Relaxed surfaces of TiPd3 (Pm-3m)

Miller indices refer to the conventional cell with roughly a = 3.9 Å. A slab's termination, or an adsorbate's site, needn't be the most stable one. Unless it was free, the lattice is the bulk crystal's, which may come from another functional.

A (111) slab with CO added as an adsorbate (COPd12Ti4), relaxed in RPBE with the first 8 atoms held:
18
Lattice="5.5956 0 0 2.7978 4.8459 0 0 0 21.5531" pbc="T T F"
Pd 4.214 2.433 6.059
Pd 6.977 2.433 6.059
Pd 5.596 4.826 6.059
Ti 0 0 6.334
Ti 5.596 3.231 8.138
Pd 1.405 0.811 8.393
Pd 4.191 0.811 8.393
Pd 2.798 3.224 8.393
Pd 5.595 1.621 10.678
Pd 4.201 4.035 10.678
Pd 6.99 4.036 10.678
Ti 2.797 1.615 10.771
Ti 0 0 12.701
Pd 2.797 0.021 13.022
Pd 1.417 2.412 13.022
Pd 4.178 2.412 13.023
C 2.797 1.616 14.439
O 2.797 1.616 15.623

A (111) slab with CO added as an adsorbate (COPd12Ti4), relaxed in RPBE with the first 8 atoms held:
18
Lattice="5.5956 0 0 2.7978 4.8459 0 0 0 21.5531" pbc="T T F"
Pd 4.214 2.433 6.059
Pd 6.977 2.433 6.059
Pd 5.596 4.826 6.059
Ti 0 0 6.334
Ti 5.596 3.231 8.138
Pd 1.405 0.811 8.393
Pd 4.191 0.811 8.393
Pd 2.798 3.224 8.393
Pd 5.584 1.627 10.66
Pd 4.193 4.04 10.668
Pd 6.978 4.042 10.66
Ti 2.804 1.611 10.839
Ti 2.876 4.8 12.81
Pd 1.47 2.382 12.911
Pd 4.254 2.362 13.006
Pd 5.677 4.826 13.006
C 4.102 4.093 14.462
O 4.448 3.893 15.573

A (111) slab with CO added as an adsorbate (COPd12Ti4), relaxed in RPBE with the first 8 atoms held:
18
Lattice="5.5956 0 0 2.7978 4.8459 0 0 0 21.5531" pbc="T T F"
Pd 4.214 2.433 6.059
Pd 6.977 2.433 6.059
Pd 5.596 4.826 6.059
Ti 0 0 6.334
Ti 5.596 3.231 8.138
Pd 1.405 0.811 8.393
Pd 4.191 0.811 8.393
Pd 2.798 3.224 8.393
Pd 5.596 1.625 10.657
Pd 4.205 4.034 10.657
Pd 6.986 4.034 10.657
Ti 2.798 1.615 10.891
Ti 0 0 12.812
Pd 2.798 0.016 12.963
Pd 1.413 2.415 12.963
Pd 4.183 2.415 12.963
C 0 0 14.955
O 0 0 16.108
